Relaxed structures: Cmcm Nb2B3(111) on Im-3m V(110)

2 cells of Nb2B3(111) on 14 of V(110), with [10-1] along [2-2-1]; the film is strained by +0.7% and −2.1% in the plane and +0.2% along its normal. The learned potential PET-MAD placed the film on the substrate, for up to three pairs of terminations. DFT then relaxed up to 6 Å on each side of the interface, with the rest of the substrate held and the rest of the film rigid, and the same atoms of each slab alone.

The interface (72 B, 48 Nb and 84 V atoms), relaxed in r2SCAN+rVV10:
204
Lattice="-8.5993 2.4322 0 -1.7199 -9.729 0 0 0 38.4" pbc="T T F"
V -3.437 -8.525 6.841
V -9.457 -6.093 6.841
V -6.877 -6.093 6.841
V -4.297 -6.093 6.841
V -1.717 -6.093 6.841
V -7.737 -3.66 6.841
V -5.157 -3.66 6.841
V -2.577 -3.66 6.841
V -8.597 -1.228 6.841
V -6.017 -1.228 6.841
V -3.437 -1.228 6.841
V -0.857 -1.228 6.841
V -6.877 1.204 6.841
V -4.297 1.204 6.841
V -7.739 -7.306 8.806
V -5.159 -7.306 8.806
V -2.579 -7.306 8.806
V -8.599 -4.874 8.806
V -6.019 -4.874 8.806
V -3.439 -4.874 8.806
V -9.459 -2.441 8.806
V -6.879 -2.441 8.806
V -4.299 -2.441 8.806
V -1.719 -2.441 8.806
V -7.739 -0.009 8.806
V -5.159 -0.009 8.806
V -2.579 -0.009 8.806
V -8.599 2.423 8.806
V -3.44 -8.515 10.94
V -9.46 -6.082 10.94
V -6.88 -6.082 10.94
V -4.3 -6.082 10.94
V -1.721 -6.082 10.94
V -7.74 -3.65 10.94
V -5.16 -3.65 10.94
V -2.58 -3.65 10.94
V -8.6 -1.218 10.94
V -6.02 -1.218 10.94
V -3.44 -1.218 10.94
V -0.861 -1.218 10.94
V -6.88 1.214 10.94
V -4.3 1.214 10.94
V -5.144 -0.043 12.935
V -10.279 -7.254 13.011
V -7.698 -7.266 12.966
V -5.155 -7.249 13.006
V -6.859 -2.485 13.042
V -4.276 -2.47 13.014
V -9.445 -2.426 13.014
V -1.71 -2.44 12.991
V -7.727 -0.03 12.968
V -2.565 0.005 12.963
V -2.584 -7.252 13.066
V -6.019 -4.854 13.081
V -8.566 -4.826 13.078
V -3.482 -4.841 13.075
V -5.93 -8.508 14.956
V -3.27 -8.431 15.032
V -6.024 -1.425 15.039
V -0.753 -1.139 14.999
V -6.741 1.18 14.963
V -1.852 -6.004 15.081
V -2.553 -3.539 15.113
V -8.576 -1.244 15.067
V -3.427 -1.187 15.083
V -6.913 -6.063 15.164
V -5.095 -3.704 15.215
V -9.359 -5.874 15.269
V -7.738 -3.713 15.251
V -4.412 -6.191 15.47
V -5.614 -0.145 16.895
V -2.685 0.539 16.922
V -7.609 1.925 16.867
V -0.973 -5.163 17.038
V -1.693 -2.026 17.005
V -6.734 -7.323 17.147
V -3.277 -4.506 17.27
V -5.956 -4.919 17.408
V -6.921 -2.746 17.352
V -2.276 -7.335 17.538
V -4.161 -2.051 17.476
V -8.171 -0.598 17.508
V -8.476 -5.347 18.078
V -4.387 -6.683 18.31
B -2.587 -0.759 18.726
B -6.835 0.6 18.716
B -8.121 -7.45 18.915
B -3.759 -8.699 18.985
Nb -0.216 -0.437 18.998
Nb -4.413 0.732 19.067
B -2.743 -5.391 19.269
B -7 -4.033 19.305
Nb -4.647 -3.939 19.549
Nb -8.924 -2.717 19.492
Nb -1.965 -2.881 19.589
Nb -6.25 -1.546 19.643
B -8.195 -0.235 19.733
B -3.893 -1.51 19.753
B -8.873 -6.47 20.16
B -4.568 -7.735 20.263
Nb -6.47 -6.257 20.273
B -8.349 -4.783 20.348
Nb -2.156 -7.482 20.364
B -4.061 -6.029 20.417
B -0.391 -1.654 21.01
B -4.678 -0.437 21.055
Nb -6.581 1.083 21.124
Nb -2.272 -0.18 21.154
B -5.882 -8.428 21.287
B -10.176 -7.208 21.256
B -9.114 -3.735 21.646
B -4.824 -4.96 21.668
Nb -2.465 -4.856 21.725
Nb -6.766 -3.631 21.723
Nb -4.073 -2.501 21.947
Nb -8.366 -1.273 21.933
B -1.716 -2.406 22.01
B -6.017 -1.176 22.025
B -2.378 -8.633 22.471
B -6.682 -7.407 22.47
Nb -4.28 -7.171 22.596
Nb -8.575 -5.948 22.561
B -1.86 -6.912 22.673
B -6.17 -5.696 22.664
B -2.49 -1.32 23.277
B -6.791 -0.094 23.276
Nb -4.386 0.155 23.406
Nb -8.686 1.372 23.392
B -1.976 0.4 23.492
B -6.279 1.621 23.491
B -2.635 -5.831 23.909
B -6.939 -4.617 23.909
Nb -4.585 -4.526 24.003
Nb -8.882 -3.308 23.995
Nb -1.891 -3.38 24.21
Nb -6.191 -2.164 24.21
B -3.826 -2.05 24.294
B -8.126 -0.834 24.294
B -4.497 -8.302 24.719
B -8.796 -7.085 24.719
Nb -2.09 -8.072 24.822
Nb -6.39 -6.856 24.822
B -3.978 -6.59 24.93
B -8.277 -5.374 24.93
B -4.607 -0.989 25.535
B -8.907 0.227 25.535
Nb -2.198 -0.721 25.644
Nb -6.497 0.495 25.644
B -4.091 0.723 25.747
B -8.391 1.939 25.747
B -4.759 -5.528 26.169
B -9.059 -4.312 26.169
Nb -2.394 -5.414 26.253
Nb -6.694 -4.198 26.253
Nb -3.998 -3.058 26.47
Nb -8.297 -1.842 26.47
B -1.632 -2.955 26.551
B -5.932 -1.739 26.551
B -2.301 -9.208 26.969
B -6.6 -7.992 26.969
Nb -4.195 -7.749 27.067
Nb -8.495 -6.533 27.067
B -1.783 -7.485 27.177
B -6.083 -6.269 27.177
B -2.412 -1.897 27.804
B -6.711 -0.681 27.804
Nb -4.301 -0.42 27.914
Nb -8.601 0.796 27.914
B -1.893 -0.181 28.002
B -6.193 1.035 28.002
B -2.562 -6.411 28.432
B -6.862 -5.195 28.432
Nb -4.504 -5.088 28.522
Nb -8.803 -3.872 28.522
Nb -1.817 -3.97 28.703
Nb -6.117 -2.754 28.703
B -3.755 -2.643 28.831
B -8.054 -1.427 28.831
B -4.423 -8.884 29.217
B -8.723 -7.668 29.217
Nb -2 -8.639 29.275
Nb -6.299 -7.423 29.275
B -3.899 -7.151 29.434
B -8.199 -5.935 29.434
Nb -2.093 -1.296 30.116
Nb -6.393 -0.08 30.116
B -4.519 -1.592 30.175
B -8.819 -0.376 30.175
B -4.006 0.107 30.398
B -8.305 1.323 30.398
Nb -2.322 -5.99 30.72
Nb -6.621 -4.774 30.72
B -4.673 -6.073 30.825
B -8.972 -4.856 30.825
Nb -3.919 -3.619 30.971
B -1.596 -3.577 31.001
Nb -8.219 -2.403 30.971
B -5.895 -2.361 31.001
Nb -4.095 -8.3 31.412
Nb -8.395 -7.084 31.412
B -0.503 0.024 31.414
B -4.802 1.24 31.414
B -1.748 -8.085 31.591
B -6.048 -6.869 31.591

The strained slab of Cmcm Nb2B3(111) alone (72 B and 48 Nb atoms), relaxed in r2SCAN+rVV10:
120
Lattice="-8.5993 2.4322 0 -1.7199 -9.729 0 0 0 25.92" pbc="T T F"
B -2.467 -0.751 6.587
B -6.767 0.465 6.587
B -3.712 -8.867 6.756
B -8.012 -7.651 6.756
Nb -0.103 -0.545 6.772
Nb -4.403 0.671 6.772
B -2.607 -5.248 7.193
B -6.906 -4.032 7.193
Nb -4.587 -3.965 7.228
Nb -8.886 -2.749 7.228
B -3.854 -1.579 7.229
B -8.153 -0.363 7.23
Nb -1.887 -2.855 7.466
Nb -6.187 -1.639 7.466
B -4.501 -7.705 7.726
B -8.801 -6.489 7.726
B -3.992 -6.036 7.997
B -8.291 -4.82 7.997
Nb -2.12 -7.521 8.058
Nb -6.419 -6.305 8.058
B -0.319 -1.673 8.76
B -4.619 -0.457 8.76
Nb -2.226 -0.197 8.915
Nb -6.525 1.019 8.915
B -5.816 -8.463 8.96
B -10.116 -7.247 8.96
B -4.764 -4.972 9.347
B -9.063 -3.756 9.347
Nb -2.41 -4.854 9.487
Nb -6.71 -3.638 9.487
Nb -4.029 -2.522 9.663
Nb -8.329 -1.306 9.663
B -1.666 -2.413 9.767
B -5.965 -1.197 9.767
B -2.334 -8.638 10.173
B -6.634 -7.422 10.173
Nb -4.231 -7.173 10.277
Nb -8.531 -5.957 10.277
B -1.814 -6.931 10.376
B -6.114 -5.714 10.376
B -2.445 -1.333 11.02
B -6.744 -0.117 11.02
Nb -4.336 0.153 11.121
Nb -8.635 1.369 11.121
B -1.929 0.391 11.224
B -6.229 1.607 11.224
B -2.588 -5.863 11.638
B -6.887 -4.647 11.638
Nb -4.533 -4.539 11.73
Nb -8.833 -3.323 11.73
Nb -1.843 -3.397 11.938
Nb -6.142 -2.181 11.938
B -3.778 -2.067 12.021
B -8.077 -0.851 12.021
B -4.448 -8.319 12.446
B -8.748 -7.102 12.446
Nb -2.042 -8.089 12.549
Nb -6.342 -6.873 12.549
B -3.929 -6.607 12.657
B -8.229 -5.391 12.657
B -4.559 -1.006 13.262
B -8.859 0.21 13.262
Nb -2.149 -0.738 13.371
Nb -6.449 0.478 13.371
B -4.043 0.706 13.475
B -8.343 1.922 13.475
B -4.711 -5.545 13.897
B -9.011 -4.329 13.897
Nb -2.346 -5.431 13.981
Nb -6.646 -4.215 13.981
Nb -3.949 -3.075 14.197
Nb -8.249 -1.859 14.197
B -1.584 -2.972 14.278
B -5.884 -1.756 14.278
B -2.252 -9.226 14.696
B -6.552 -8.009 14.696
Nb -4.146 -7.766 14.795
Nb -8.446 -6.55 14.795
B -1.735 -7.502 14.905
B -6.034 -6.286 14.905
B -2.363 -1.914 15.532
B -6.663 -0.698 15.532
Nb -4.253 -0.437 15.642
Nb -8.552 0.779 15.642
B -1.845 -0.198 15.73
B -6.145 1.018 15.73
B -2.514 -6.428 16.16
B -6.813 -5.212 16.16
Nb -4.455 -5.105 16.249
Nb -8.755 -3.889 16.249
Nb -1.769 -3.987 16.43
Nb -6.068 -2.771 16.43
B -3.706 -2.66 16.558
B -8.006 -1.444 16.558
B -4.375 -8.901 16.945
B -8.675 -7.685 16.945
Nb -1.951 -8.656 17.003
Nb -6.251 -7.44 17.003
B -3.851 -7.168 17.161
B -8.151 -5.952 17.161
Nb -2.045 -1.313 17.844
Nb -6.344 -0.097 17.844
B -4.471 -1.609 17.902
B -8.771 -0.393 17.902
B -3.958 0.089 18.126
B -8.257 1.306 18.126
Nb -2.273 -6.007 18.448
Nb -6.573 -4.791 18.448
B -4.624 -6.09 18.552
B -8.924 -4.874 18.552
Nb -3.871 -3.636 18.699
B -1.547 -3.594 18.729
Nb -8.171 -2.42 18.699
B -5.847 -2.378 18.729
Nb -4.047 -8.317 19.14
Nb -8.346 -7.101 19.14
B -0.454 0.006 19.141
B -4.754 1.223 19.141
B -1.7 -8.102 19.319
B -5.999 -6.886 19.319

The interface (72 B, 48 Nb and 84 V atoms), relaxed in r2SCAN+rVV10:
204
Lattice="-8.5993 2.4322 0 -1.7199 -9.729 0 0 0 38.4" pbc="T T F"
V -3.437 -8.525 6.725
V -9.457 -6.093 6.725
V -6.877 -6.093 6.725
V -4.297 -6.093 6.725
V -1.717 -6.093 6.725
V -7.737 -3.66 6.725
V -5.157 -3.66 6.725
V -2.577 -3.66 6.725
V -8.597 -1.228 6.725
V -6.017 -1.228 6.725
V -3.437 -1.228 6.725
V -0.857 -1.228 6.725
V -6.877 1.204 6.725
V -4.297 1.204 6.725
V -7.739 -7.306 8.691
V -5.159 -7.306 8.691
V -2.579 -7.306 8.691
V -8.599 -4.874 8.691
V -6.019 -4.874 8.691
V -3.439 -4.874 8.691
V -9.459 -2.441 8.691
V -6.879 -2.441 8.691
V -4.299 -2.441 8.691
V -1.719 -2.441 8.691
V -7.739 -0.009 8.691
V -5.159 -0.009 8.691
V -2.579 -0.009 8.691
V -8.599 2.423 8.691
V -3.44 -8.515 10.825
V -9.46 -6.082 10.825
V -6.88 -6.082 10.825
V -4.3 -6.082 10.825
V -1.721 -6.082 10.825
V -7.74 -3.65 10.825
V -5.16 -3.65 10.825
V -2.58 -3.65 10.825
V -8.6 -1.218 10.825
V -6.02 -1.218 10.825
V -3.44 -1.218 10.825
V -0.861 -1.218 10.825
V -6.88 1.214 10.825
V -4.3 1.214 10.825
V -6.069 -4.873 12.815
V -3.412 -4.888 12.765
V -9.417 -2.445 12.829
V -6.913 -2.382 12.84
V -5.202 -7.351 12.94
V -2.56 -7.395 12.876
V -8.585 -4.918 12.876
V -1.679 -2.394 12.895
V -4.303 -2.347 12.854
V -7.705 0.069 12.946
V -7.767 -7.318 13.016
V -2.581 0.017 13.03
V -0.004 -0.014 13.012
V -5.189 0.072 13.03
V -5.11 -3.52 14.716
V -1.705 -6.239 14.844
V -4.378 -6.15 14.76
V -2.435 -3.548 14.764
V -7.72 -3.605 14.897
V -8.506 -1.155 14.939
V -6.899 -6.037 15.03
V -5.876 -1.099 15.046
V -9.472 -6.189 15.109
V -0.808 -1.159 15.123
V -3.328 -1.077 15.141
V -3.493 -8.583 15.189
V -6.101 -8.45 15.25
V -6.915 1.139 15.544
V -3.424 -4.963 16.327
V -5.83 -4.389 16.727
V -0.994 -5.104 16.805
V -3.892 -2.353 16.812
V -8.744 -4.916 16.927
V -7.033 -1.853 16.946
V -5.035 -7.013 17.03
V -1.123 -2.477 17.111
V -2.68 -7.501 17.41
V -0.16 -0.009 17.412
V -7.327 -6.772 17.515
V -5.069 0.241 17.662
V -2.732 -0.307 18.031
V -7.255 0.737 18.361
B -5.651 -5.389 18.649
B -1.251 -6.341 18.707
Nb -3.235 -5.008 18.791
Nb -7.474 -3.882 18.858
B -2.482 -2.546 18.941
Nb -4.859 -2.688 18.985
Nb -9.081 -1.53 19.082
B -6.713 -1.298 19.076
B -3.06 -8.839 19.323
B -7.438 -7.758 19.466
Nb -5 -7.444 19.637
Nb -9.299 -6.184 19.63
B -2.598 -7.121 19.652
B -6.936 -6.023 19.695
B -3.211 -1.506 20.201
Nb -0.814 -1.276 20.335
B -7.516 -0.322 20.327
B -2.681 0.171 20.402
Nb -5.097 -0.088 20.47
B -7.014 1.374 20.514
B -3.38 -6.089 20.922
B -7.685 -4.904 20.959
Nb -5.327 -4.775 21.012
Nb -9.616 -3.534 21.043
Nb -2.626 -3.596 21.2
Nb -6.914 -2.415 21.256
B -4.547 -2.285 21.322
B -8.845 -1.06 21.351
B -5.205 -8.559 21.731
B -9.526 -7.336 21.744
Nb -2.826 -8.312 21.822
Nb -7.13 -7.099 21.868
B -4.711 -6.838 21.947
B -9.018 -5.622 21.96
B -1.044 -2.428 22.538
B -5.33 -1.23 22.559
Nb -2.926 -0.968 22.642
B -0.525 -0.725 22.749
Nb -7.228 0.248 22.685
B -4.812 0.488 22.77
B -5.486 -5.753 23.19
B -9.793 -4.542 23.197
Nb -3.135 -5.657 23.27
Nb -7.43 -4.442 23.288
Nb -4.728 -3.298 23.493
Nb -9.035 -2.073 23.5
B -2.374 -3.198 23.571
B -6.67 -1.988 23.583
B -1.316 0.288 23.994
B -5.612 1.503 24.006
Nb -4.934 -7.98 24.113
Nb -9.234 -6.764 24.119
B -2.523 -7.724 24.209
B -6.823 -6.508 24.209
B -3.153 -2.123 24.814
B -7.452 -0.907 24.814
Nb -0.743 -1.855 24.923
Nb -5.043 -0.639 24.923
B -2.637 -0.412 25.026
B -6.936 0.804 25.026
B -3.305 -6.663 25.448
B -7.604 -5.446 25.448
Nb -5.239 -5.332 25.532
Nb -9.539 -4.116 25.532
Nb -2.543 -4.192 25.749
Nb -6.843 -2.976 25.749
B -4.478 -2.862 25.832
B -8.778 -1.646 25.832
B -3.429 0.616 26.257
B -7.729 1.832 26.257
Nb -2.743 -8.884 26.36
Nb -7.042 -7.668 26.36
B -4.629 -7.401 26.472
B -8.929 -6.185 26.472
B -0.957 -3.025 27.063
B -5.256 -1.809 27.063
Nb -2.844 -1.545 27.166
Nb -7.144 -0.329 27.166
B -0.436 -1.304 27.267
B -4.736 -0.088 27.267
B -5.406 -6.325 27.728
B -9.706 -5.109 27.728
Nb -3.051 -6.229 27.809
Nb -7.351 -5.013 27.809
Nb -4.653 -3.881 28.016
Nb -8.953 -2.665 28.016
B -2.284 -3.784 28.101
B -6.584 -2.568 28.101
B -1.229 -0.283 28.503
B -5.528 0.933 28.503
Nb -4.844 -8.56 28.592
Nb -9.144 -7.344 28.592
B -2.436 -8.281 28.731
B -6.736 -7.065 28.731
B -3.072 -2.711 29.315
B -7.372 -1.495 29.315
Nb -0.647 -2.438 29.371
Nb -4.947 -1.222 29.371
B -2.562 -0.977 29.511
B -6.862 0.239 29.511
Nb -5.159 -5.927 30.034
Nb -9.459 -4.711 30.034
B -3.212 -7.23 30.1
B -7.512 -6.014 30.1
Nb -2.451 -4.739 30.245
Nb -6.751 -3.523 30.245
B -4.404 -3.486 30.47
B -8.703 -2.27 30.47
Nb -0.941 0.242 30.758
Nb -5.241 1.458 30.758
B -4.588 -7.975 30.898
B -8.888 -6.759 30.898
B -3.318 0.098 30.987
B -7.617 1.314 30.987
B -0.877 -3.508 31.489
B -5.176 -2.292 31.489
Nb -2.75 -2.092 31.51
Nb -7.049 -0.876 31.51
B -0.405 -1.891 31.698
B -4.705 -0.675 31.698

The strained slab of Cmcm Nb2B3(111) alone (72 B and 48 Nb atoms), relaxed in r2SCAN+rVV10:
120
Lattice="-8.5993 2.4322 0 -1.7199 -9.729 0 0 0 26.88" pbc="T T F"
B -1.173 -6.428 6.96
B -5.472 -5.212 6.96
Nb -3.151 -5.118 7.013
Nb -7.45 -3.902 7.013
Nb -4.799 -2.825 7.236
Nb -9.098 -1.609 7.236
B -2.402 -2.761 7.318
B -6.702 -1.545 7.318
B -2.577 -7.247 7.684
B -6.876 -6.031 7.684
B -3.036 -8.907 7.764
B -7.336 -7.691 7.764
Nb -4.944 -7.407 7.903
Nb -9.243 -6.191 7.903
B -3.205 -1.571 8.338
B -7.505 -0.355 8.338
B -2.689 0.121 8.542
B -6.989 1.337 8.542
Nb -0.802 -1.343 8.627
Nb -5.101 -0.127 8.627
B -3.326 -6.119 9.145
B -7.625 -4.903 9.145
Nb -5.269 -4.779 9.261
Nb -9.569 -3.563 9.261
Nb -2.602 -3.695 9.469
Nb -6.902 -2.479 9.469
B -4.515 -2.344 9.515
B -8.815 -1.128 9.515
B -5.181 -8.6 9.938
B -9.481 -7.384 9.938
Nb -2.794 -8.331 10.079
Nb -7.093 -7.115 10.079
B -4.678 -6.874 10.164
B -8.978 -5.658 10.164
B -1.013 -2.482 10.742
B -5.313 -1.265 10.742
Nb -2.908 -1.014 10.85
Nb -7.207 0.202 10.85
B -0.496 -0.762 10.948
B -4.796 0.454 10.948
B -5.457 -5.798 11.418
B -9.756 -4.582 11.418
Nb -3.105 -5.692 11.501
Nb -7.404 -4.476 11.501
Nb -4.711 -3.328 11.713
Nb -9.01 -2.112 11.713
B -2.344 -3.233 11.793
B -6.644 -2.017 11.793
B -1.288 0.247 12.201
B -5.588 1.463 12.201
Nb -4.912 -8.025 12.328
Nb -9.212 -6.809 12.328
B -2.496 -7.762 12.421
B -6.796 -6.546 12.421
B -3.126 -2.161 13.026
B -7.426 -0.945 13.026
Nb -0.717 -1.893 13.135
Nb -5.016 -0.677 13.135
B -2.61 -0.449 13.238
B -6.91 0.767 13.238
B -3.278 -6.7 13.66
B -7.578 -5.484 13.66
Nb -5.213 -5.37 13.744
Nb -9.513 -4.154 13.744
Nb -2.517 -4.23 13.961
Nb -6.816 -3.014 13.961
B -4.452 -2.9 14.044
B -8.752 -1.684 14.044
B -3.402 0.578 14.469
B -7.702 1.794 14.469
Nb -2.716 -8.922 14.572
Nb -7.016 -7.706 14.572
B -4.603 -7.439 14.684
B -8.903 -6.223 14.684
B -0.93 -3.063 15.275
B -5.23 -1.847 15.275
Nb -2.818 -1.582 15.378
Nb -7.118 -0.366 15.378
B -0.41 -1.342 15.479
B -4.709 -0.126 15.479
B -5.38 -6.363 15.94
B -9.68 -5.147 15.94
Nb -3.025 -6.266 16.021
Nb -7.324 -5.05 16.021
Nb -4.627 -3.919 16.228
Nb -8.926 -2.703 16.228
B -2.258 -3.822 16.314
B -6.557 -2.606 16.314
B -1.202 -0.32 16.715
B -5.502 0.896 16.715
Nb -4.818 -8.597 16.804
Nb -9.117 -7.381 16.804
B -2.41 -8.319 16.943
B -6.709 -7.103 16.943
B -3.046 -2.749 17.527
B -7.345 -1.533 17.527
Nb -0.621 -2.475 17.583
Nb -4.92 -1.259 17.583
B -2.536 -1.015 17.723
B -6.835 0.201 17.723
Nb -5.132 -5.964 18.247
Nb -9.432 -4.748 18.247
B -3.186 -7.267 18.312
B -7.485 -6.051 18.312
Nb -2.425 -4.777 18.457
Nb -6.725 -3.561 18.457
B -4.377 -3.523 18.682
B -8.677 -2.307 18.682
Nb -0.915 0.204 18.97
Nb -5.214 1.42 18.97
B -4.562 -8.013 19.11
B -8.861 -6.797 19.11
B -3.291 0.06 19.199
B -7.591 1.276 19.199
B -0.85 -3.546 19.701
B -5.15 -2.329 19.701
Nb -2.723 -2.129 19.722
Nb -7.023 -0.913 19.722
B -0.379 -1.929 19.91
B -4.678 -0.713 19.91

The interface (72 B, 48 Nb and 84 V atoms), relaxed in r2SCAN+rVV10:
204
Lattice="-8.5993 2.4322 0 -1.7199 -9.729 0 0 0 38.4" pbc="T T F"
V -3.437 -8.525 6.828
V -9.457 -6.093 6.828
V -6.877 -6.093 6.828
V -4.297 -6.093 6.828
V -1.717 -6.093 6.828
V -7.737 -3.66 6.828
V -5.157 -3.66 6.828
V -2.577 -3.66 6.828
V -8.597 -1.228 6.828
V -6.017 -1.228 6.828
V -3.437 -1.228 6.828
V -0.857 -1.228 6.828
V -6.877 1.204 6.828
V -4.297 1.204 6.828
V -7.739 -7.306 8.793
V -5.159 -7.306 8.793
V -2.579 -7.306 8.793
V -8.599 -4.874 8.793
V -6.019 -4.874 8.793
V -3.439 -4.874 8.793
V -9.459 -2.441 8.793
V -6.879 -2.441 8.793
V -4.299 -2.441 8.793
V -1.719 -2.441 8.793
V -7.739 -0.009 8.793
V -5.159 -0.009 8.793
V -2.579 -0.009 8.793
V -8.599 2.423 8.793
V -3.44 -8.515 10.927
V -9.46 -6.082 10.927
V -6.88 -6.082 10.927
V -4.3 -6.082 10.927
V -1.721 -6.082 10.927
V -7.74 -3.65 10.927
V -5.16 -3.65 10.927
V -2.58 -3.65 10.927
V -8.6 -1.218 10.927
V -6.02 -1.218 10.927
V -3.44 -1.218 10.927
V -0.861 -1.218 10.927
V -6.88 1.214 10.927
V -4.3 1.214 10.927
V -5.127 -7.291 12.889
V -7.774 -7.242 12.919
V -2.578 -0.107 12.919
V -8.601 2.414 12.932
V -2.519 -7.289 12.966
V -8.615 -4.772 13.017
V -6.013 -4.802 13.029
V -5.201 -0.054 12.961
V -7.765 -0.017 13.021
V -3.385 -4.851 13.079
V -4.316 -2.486 13.109
V -1.72 -2.529 13.063
V -9.431 -2.406 13.129
V -6.913 -2.395 13.139
V -4.372 1.126 14.778
V -3.467 -8.699 14.871
V -4.109 -5.992 14.936
V -6.816 -5.88 14.907
V -9.456 -5.973 15.028
V -0.984 -1.385 15.033
V -6.934 1.255 14.988
V -3.538 -1.405 15.165
V -6.061 -1.176 15.202
V -1.559 -6.028 15.25
V -5.141 -3.613 15.302
V -7.674 -3.495 15.317
V -2.584 -3.776 15.38
V -8.567 -1.156 15.387
V -5.06 -7.278 16.356
V -7.623 -6.966 16.758
V -0.307 -0.215 16.875
V -5.07 0.289 16.946
V -2.617 -7.605 16.973
V -5.9 -4.895 17.32
V -2.81 -0.327 17.324
V -1.967 -2.61 17.403
V -7.44 0.436 17.434
V -8.39 -4.523 17.475
V -6.748 -2.058 17.505
V -3.335 -5.349 17.762
V -4.498 -2.777 17.839
V -9.132 -1.98 17.938
B -7.563 -8.003 18.619
B -3.153 -9.024 18.653
B -7.103 -6.182 18.745
Nb -5.146 -7.623 18.796
Nb -9.425 -6.53 18.909
B -2.735 -7.374 18.986
B -3.221 -1.719 19.26
B -7.639 -0.675 19.296
Nb -5.18 -0.347 19.529
Nb -0.877 -1.52 19.551
B -2.783 -0.041 19.585
B -7.118 1.048 19.622
B -3.489 -6.249 20.005
B -7.817 -5.117 19.951
Nb -5.393 -4.979 20.044
Nb -1.118 -6.21 20.093
Nb -2.695 -3.865 20.184
Nb -6.998 -2.733 20.183
B -4.607 -2.55 20.238
B -8.947 -1.379 20.3
B -3.605 0.938 20.842
B -7.897 2.104 20.905
Nb -2.933 -8.545 21.003
Nb -7.234 -7.334 20.963
B -4.823 -7.054 21.068
B -9.116 -5.87 21.088
B -1.132 -2.727 21.602
B -5.431 -1.517 21.575
Nb -3.031 -1.244 21.72
Nb -7.331 -0.056 21.742
B -4.921 0.218 21.844
B -0.628 -1.008 21.868
B -1.288 -7.207 22.27
B -5.591 -5.991 22.259
Nb -7.527 -4.693 22.343
Nb -3.227 -5.893 22.351
Nb -4.822 -3.556 22.53
Nb -9.125 -2.344 22.541
B -2.469 -3.469 22.6
B -6.764 -2.267 22.594
B -1.421 0.019 23.099
B -5.717 1.237 23.081
Nb -5.037 -8.235 23.205
Nb -9.336 -7.024 23.215
B -2.627 -7.982 23.308
B -6.926 -6.766 23.293
B -3.247 -2.384 23.875
B -7.544 -1.176 23.882
Nb -0.841 -2.139 23.996
Nb -5.145 -0.916 23.985
B -2.742 -0.673 24.095
B -7.04 0.543 24.092
B -3.405 -6.918 24.519
B -7.705 -5.702 24.519
Nb -5.34 -5.588 24.603
Nb -9.64 -4.372 24.603
Nb -2.644 -4.448 24.82
Nb -6.944 -3.232 24.82
B -4.579 -3.118 24.903
B -8.879 -1.902 24.903
B -3.53 0.36 25.328
B -7.829 1.576 25.328
Nb -2.843 -9.14 25.431
Nb -7.143 -7.924 25.431
B -4.731 -7.657 25.539
B -9.03 -6.441 25.539
B -1.061 -3.273 26.144
B -5.36 -2.057 26.144
Nb -2.951 -1.788 26.253
Nb -7.25 -0.572 26.253
B -0.545 -1.561 26.356
B -4.845 -0.345 26.356
B -5.509 -6.597 26.772
B -9.809 -5.381 26.772
Nb -3.142 -6.493 26.856
Nb -7.442 -5.277 26.856
Nb -4.744 -4.127 27.066
Nb -9.044 -2.911 27.066
B -2.381 -4.022 27.155
B -6.681 -2.806 27.155
B -1.332 -0.544 27.602
B -5.632 0.672 27.602
Nb -3.226 0.912 27.707
Nb -7.526 2.128 27.707
B -2.534 -8.559 27.808
B -6.834 -7.343 27.808
B -3.167 -2.957 28.402
B -7.467 -1.741 28.402
Nb -0.755 -2.7 28.49
Nb -5.055 -1.484 28.49
B -2.663 -1.23 28.617
B -6.963 -0.014 28.617
B -3.328 -7.486 29.047
B -7.628 -6.269 29.047
Nb -5.249 -6.143 29.094
Nb -9.548 -4.927 29.094
Nb -2.572 -5.044 29.3
Nb -6.872 -3.828 29.3
B -4.512 -3.711 29.422
B -8.812 -2.495 29.422
Nb -1.03 0.013 29.904
Nb -5.33 1.229 29.904
B -3.437 -0.227 30.016
B -7.736 0.989 30.016
B -4.64 -8.249 30.2
B -8.94 -7.033 30.2
Nb -2.869 -2.41 30.651
Nb -7.168 -1.194 30.651
B -0.963 -3.817 30.838
B -5.263 -2.601 30.838
B -0.511 -2.138 30.802
B -4.81 -0.922 30.802
B -5.41 -7.056 31.242
B -9.71 -5.839 31.242
Nb -3.065 -7.029 31.331
Nb -7.365 -5.813 31.331
Nb -4.699 -4.699 31.547
Nb -8.998 -3.483 31.547
B -2.362 -4.646 31.597
B -6.661 -3.43 31.597
